Relaxed structures: Pbam Ti9Se2(010) on Pnma BaBr2(100)

4 cells of Ti9Se2(010) on 2 of BaBr2(100), with [10-2] along [010]; the film is strained by +3.0% and +0.9% in the plane and −1.8% along its normal. The learned potential PET-MAD placed the film on the substrate, for up to three pairs of terminations. DFT then relaxed up to 6 Å on each side of the interface, with the rest of the substrate held and the rest of the film rigid, and the same atoms of each slab alone.

The interface (20 Ba, 40 Br, 16 Se and 72 Ti atoms), relaxed in r2SCAN+rVV10:
148
Lattice="9.8784 0 0 0 9.9239 0 0 0 48" pbc="T T F"
Br 1.23 3.157 6.585
Br 6.169 3.157 6.585
Br 1.233 9.135 6.844
Br 6.172 9.135 6.844
Ba 3.701 1.277 7.893
Ba 8.64 1.277 7.893
Ba 1.237 6.182 8.2
Ba 6.176 6.182 8.2
Br 3.708 4.383 9.018
Br 8.647 4.383 9.018
Br 3.709 8.252 9.785
Br 8.648 8.252 9.785
Br 1.233 1.643 10.364
Br 6.173 1.643 10.364
Br 1.234 5.674 11.387
Br 6.173 5.674 11.387
Ba 3.704 3.784 12.233
Ba 8.644 3.784 12.233
Ba 1.235 8.746 12.214
Ba 6.174 8.746 12.214
Br 3.704 0.692 13.098
Br 8.644 0.692 13.098
Br 3.704 6.655 14.053
Br 8.644 6.655 14.053
Br 1.235 3.269 14.515
Br 6.174 3.269 14.515
Br 1.235 9.232 15.47
Br 6.174 9.232 15.47
Ba 1.235 6.14 16.335
Ba 6.174 6.14 16.335
Ba 3.704 1.178 16.354
Ba 8.644 1.178 16.354
Br 3.704 4.269 17.219
Br 8.644 4.269 17.219
Br 3.704 8.231 18.173
Br 8.644 8.231 18.173
Br 1.235 1.693 18.636
Br 6.174 1.693 18.636
Br 1.235 5.654 19.59
Br 6.174 5.654 19.59
Ba 3.704 3.784 20.475
Ba 8.644 3.784 20.475
Ba 1.235 8.746 20.455
Ba 6.174 8.746 20.455
Br 3.736 0.742 21.303
Br 8.613 0.668 21.396
Br 8.632 6.752 22.079
Br 3.67 6.634 22.271
Br 6.205 3.392 22.825
Br 1.059 3.193 22.869
Br 1.462 9.386 23.709
Br 5.994 9.196 23.859
Ba 1.097 6.157 24.152
Ba 3.838 1.418 24.563
Ba 8.671 1.061 24.679
Br 3.398 4.35 25.548
Ba 5.979 6.297 25.542
Br 8.757 7.992 25.615
Br 6.62 2.911 26.359
Br 2.417 7.565 26.683
Se 3.303 1.082 27.911
Se 0.682 3.495 27.923
Se 5.709 8.477 27.995
Se 8.108 5.864 28.068
Ti 3.351 3.781 28.244
Ti 8.387 8.667 28.215
Ti 5.985 1.149 28.254
Ti 0.898 6.151 28.338
Ti 1.307 8.963 28.728
Ti 8.707 1.505 28.774
Ti 3.656 6.553 28.835
Ti 6.185 3.97 28.87
Ti 1.423 1.689 29.72
Ti 8.841 4.118 29.835
Ti 6.306 6.641 29.784
Ti 3.893 9.171 29.796
Ti 4.319 2.091 30.298
Ti 1.783 4.591 30.349
Ti 9.197 7.04 30.359
Ti 6.749 9.51 30.394
Ti 6.942 2.226 30.775
Ti 4.41 4.732 30.828
Ti 1.939 7.243 30.791
Ti 9.377 9.646 30.757
Ti 9.437 2.24 31.746
Ti 1.998 9.76 31.727
Ti 6.919 4.738 31.766
Ti 4.454 7.254 31.755
Ti 4.838 0.177 32.181
Ti 2.375 2.657 32.156
Ti 9.772 5.131 32.189
Ti 7.294 7.59 32.183
Ti 7.504 0.365 33.031
Ti 5.034 2.846 33.031
Ti 2.564 5.327 33.031
Ti 0.095 7.808 33.031
Se 3.144 0.951 33.966
Se 0.675 3.432 33.966
Se 8.083 5.913 33.966
Se 5.614 8.394 33.966
Ti 0.459 0.748 34.121
Ti 7.868 3.229 34.121
Ti 5.399 5.71 34.121
Ti 2.929 8.191 34.121
Ti 5.402 0.755 35.359
Ti 2.932 3.236 35.359
Ti 0.462 5.717 35.359
Ti 7.871 8.198 35.359
Se 8.083 0.951 35.517
Se 5.614 3.432 35.517
Se 3.144 5.913 35.517
Se 0.674 8.394 35.517
Ti 2.563 0.357 36.447
Ti 0.093 2.838 36.447
Ti 7.502 5.319 36.447
Ti 5.032 7.8 36.447
Ti 9.752 0.145 37.279
Ti 7.282 2.626 37.279
Ti 4.813 5.107 37.279
Ti 2.343 7.588 37.279
Ti 4.458 2.277 37.68
Ti 1.988 4.758 37.68
Ti 9.397 7.239 37.68
Ti 6.928 9.72 37.68
Ti 1.906 2.19 38.621
Ti 9.315 4.671 38.621
Ti 6.846 7.152 38.621
Ti 4.376 9.633 38.621
Ti 9.172 2.042 39.194
Ti 6.702 4.523 39.194
Ti 4.232 7.004 39.194
Ti 1.763 9.485 39.194
Ti 6.3 1.644 39.682
Ti 3.83 4.125 39.682
Ti 1.361 6.606 39.682
Ti 8.769 9.087 39.682
Ti 3.623 1.434 40.548
Ti 1.154 3.915 40.548
Ti 8.562 6.396 40.548
Ti 6.093 8.877 40.548
Ti 0.838 1.113 41.199
Ti 8.246 3.594 41.199
Ti 5.777 6.075 41.199
Ti 3.307 8.556 41.199
Se 8.067 0.938 41.427
Se 5.598 3.419 41.427
Se 3.128 5.9 41.427
Se 0.658 8.381 41.427

The strained slab of Pbam Ti9Se2(010) alone (16 Se and 72 Ti atoms), relaxed in r2SCAN+rVV10:
88
Lattice="9.8784 0 0 0 9.9239 0 0 0 26.88" pbc="T T F"
Se 6.433 0.668 6.655
Se 3.963 3.149 6.655
Se 1.494 5.631 6.655
Se 8.903 8.112 6.655
Ti 9.053 0.816 6.919
Ti 6.584 3.297 6.919
Ti 4.115 5.778 6.919
Ti 1.645 8.26 6.92
Ti 1.956 1.129 7.569
Ti 9.365 3.61 7.569
Ti 6.895 6.09 7.569
Ti 4.425 8.571 7.57
Ti 4.668 1.376 8.469
Ti 2.198 3.857 8.469
Ti 9.607 6.337 8.469
Ti 7.137 8.818 8.469
Ti 7.597 1.837 8.944
Ti 5.128 4.317 8.944
Ti 2.658 6.799 8.944
Ti 0.188 9.28 8.944
Ti 0.364 2.014 9.581
Ti 7.773 4.495 9.581
Ti 5.303 6.975 9.58
Ti 2.834 9.457 9.581
Ti 2.872 2.052 10.486
Ti 0.402 4.534 10.486
Ti 7.811 7.014 10.486
Ti 5.341 9.495 10.486
Ti 5.709 2.421 10.851
Ti 3.239 4.902 10.851
Ti 0.77 7.383 10.851
Ti 8.179 9.864 10.851
Ti 0.975 0.141 11.732
Ti 8.384 2.622 11.732
Ti 5.914 5.103 11.732
Ti 3.445 7.584 11.732
Se 6.494 0.728 12.666
Se 4.024 3.209 12.666
Se 1.555 5.69 12.666
Se 8.963 8.171 12.666
Ti 3.809 0.525 12.821
Ti 1.339 3.006 12.821
Ti 8.748 5.487 12.821
Ti 6.279 7.968 12.821
Ti 8.751 0.532 14.059
Ti 6.282 3.013 14.059
Ti 3.812 5.494 14.059
Ti 1.342 7.975 14.059
Se 1.554 0.728 14.217
Se 8.963 3.209 14.217
Se 6.494 5.69 14.217
Se 4.024 8.171 14.217
Ti 5.912 0.134 15.147
Ti 3.443 2.615 15.147
Ti 0.973 5.096 15.147
Ti 8.382 7.577 15.147
Ti 0.753 2.403 15.979
Ti 8.162 4.884 15.979
Ti 5.693 7.364 15.979
Ti 3.223 9.845 15.979
Ti 7.808 2.054 16.381
Ti 5.338 4.535 16.381
Ti 2.869 7.016 16.381
Ti 0.399 9.497 16.381
Ti 5.256 1.967 17.322
Ti 2.786 4.448 17.322
Ti 0.317 6.929 17.322
Ti 7.725 9.41 17.322
Ti 2.643 1.819 17.894
Ti 0.173 4.3 17.894
Ti 7.582 6.781 17.894
Ti 5.112 9.262 17.894
Ti 9.649 1.421 18.382
Ti 7.18 3.902 18.382
Ti 4.71 6.383 18.382
Ti 2.24 8.864 18.382
Ti 6.973 1.211 19.248
Ti 4.503 3.692 19.248
Ti 2.034 6.173 19.248
Ti 9.442 8.654 19.248
Ti 4.187 0.89 19.899
Ti 1.718 3.371 19.899
Ti 9.126 5.852 19.899
Ti 6.657 8.333 19.899
Se 1.538 0.715 20.127
Se 8.947 3.196 20.127
Se 6.478 5.677 20.127
Se 4.008 8.158 20.127

The interface (20 Ba, 40 Br, 16 Se and 72 Ti atoms), relaxed in r2SCAN+rVV10:
148
Lattice="9.8784 0 0 0 9.9239 0 0 0 50.4" pbc="T T F"
Br 3.713 6.532 7.546
Br 8.652 6.532 7.546
Br 1.242 9.693 8.415
Br 6.181 9.693 8.415
Ba 1.242 6.434 9.469
Ba 6.181 6.434 9.469
Ba 3.71 1.099 9.855
Ba 8.649 1.099 9.855
Br 3.703 4.207 10.426
Br 8.642 4.207 10.426
Br 3.707 8.261 11.483
Br 8.646 8.261 11.483
Br 1.238 1.682 12.038
Br 6.177 1.682 12.038
Br 1.235 5.663 12.828
Br 6.174 5.663 12.828
Ba 3.704 3.784 13.794
Ba 8.644 3.784 13.794
Ba 1.235 8.746 13.775
Ba 6.174 8.746 13.775
Br 3.704 0.692 14.659
Br 8.644 0.692 14.659
Br 3.704 6.655 15.613
Br 8.644 6.655 15.613
Br 1.235 3.269 16.076
Br 6.174 3.269 16.076
Br 1.235 9.232 17.03
Br 6.174 9.232 17.03
Ba 3.704 1.178 17.915
Ba 8.644 1.178 17.915
Ba 1.235 6.14 17.895
Ba 6.174 6.14 17.895
Br 3.704 4.269 18.78
Br 8.644 4.269 18.78
Br 3.704 8.231 19.734
Br 8.644 8.231 19.734
Br 1.235 1.693 20.197
Br 6.174 1.693 20.197
Br 1.235 5.654 21.151
Br 6.174 5.654 21.151
Ba 3.704 3.784 22.035
Ba 8.644 3.784 22.035
Ba 1.235 8.746 22.016
Ba 6.174 8.746 22.016
Br 8.631 0.658 22.787
Br 3.757 0.758 23.155
Br 3.757 6.773 23.726
Br 8.58 6.596 23.859
Br 0.955 3.292 24.301
Br 6.433 3.228 24.406
Br 1.154 9.125 25.184
Br 6.411 9.186 25.455
Ba 8.714 1.364 25.912
Ba 1.132 6.084 26.034
Ba 6.174 6.068 26.126
Br 3.626 4.257 26.368
Ba 4.15 1.118 26.78
Br 8.544 4.24 27.544
Br 3.7 7.851 27.662
Br 1.214 0.904 28.017
Se 6.582 0.793 29.264
Se 1.59 5.67 29.341
Se 8.997 8.155 29.314
Se 4.099 3.155 29.496
Ti 4.277 5.792 29.47
Ti 1.758 8.387 29.465
Ti 6.721 3.456 29.583
Ti 9.178 0.92 29.85
Ti 9.538 3.762 30.106
Ti 6.954 6.177 30.21
Ti 4.48 8.579 30.235
Ti 2.15 1.244 30.42
Ti 7.185 8.854 31.141
Ti 4.798 1.369 31.201
Ti 2.307 3.937 31.204
Ti 9.723 6.406 31.162
Ti 2.709 6.799 31.571
Ti 7.622 1.916 31.731
Ti 5.216 4.353 31.706
Ti 0.287 9.271 31.703
Ti 7.862 4.537 32.145
Ti 0.377 2.067 32.245
Ti 5.336 7.037 32.249
Ti 2.967 9.384 32.351
Ti 2.954 2.072 33.164
Ti 0.457 4.578 33.18
Ti 7.882 7.047 33.15
Ti 5.478 9.53 33.231
Ti 8.261 9.897 33.531
Ti 5.78 2.442 33.575
Ti 3.322 4.939 33.563
Ti 0.871 7.415 33.56
Ti 1.062 0.178 34.432
Ti 8.471 2.659 34.432
Ti 6.001 5.139 34.432
Ti 3.532 7.62 34.432
Se 6.581 0.764 35.366
Se 4.111 3.245 35.366
Se 1.642 5.726 35.366
Se 9.051 8.207 35.366
Ti 3.896 0.561 35.522
Ti 1.427 3.042 35.522
Ti 8.835 5.523 35.522
Ti 6.366 8.004 35.522
Ti 8.838 0.568 36.759
Ti 6.369 3.049 36.759
Ti 3.899 5.53 36.759
Ti 1.429 8.011 36.759
Se 1.641 0.764 36.917
Se 9.05 3.245 36.917
Se 6.581 5.726 36.917
Se 4.111 8.207 36.917
Ti 5.999 0.17 37.847
Ti 3.53 2.651 37.847
Ti 1.06 5.132 37.847
Ti 8.469 7.613 37.847
Ti 0.841 2.439 38.679
Ti 8.249 4.92 38.679
Ti 5.78 7.401 38.679
Ti 3.31 9.882 38.679
Ti 7.895 2.09 39.081
Ti 5.425 4.571 39.081
Ti 2.956 7.052 39.081
Ti 0.486 9.533 39.081
Ti 5.343 2.003 40.022
Ti 2.873 4.484 40.022
Ti 0.404 6.965 40.022
Ti 7.813 9.446 40.022
Ti 2.73 1.855 40.594
Ti 0.26 4.336 40.594
Ti 7.669 6.817 40.594
Ti 5.199 9.298 40.594
Ti 9.736 1.457 41.083
Ti 7.267 3.938 41.083
Ti 4.797 6.419 41.083
Ti 2.328 8.9 41.083
Ti 7.06 1.247 41.948
Ti 4.59 3.728 41.948
Ti 2.121 6.209 41.948
Ti 9.53 8.69 41.948
Ti 4.274 0.926 42.599
Ti 1.805 3.407 42.599
Ti 9.214 5.888 42.599
Ti 6.744 8.369 42.599
Se 1.626 0.751 42.827
Se 9.034 3.232 42.827
Se 6.565 5.713 42.827
Se 4.095 8.194 42.827
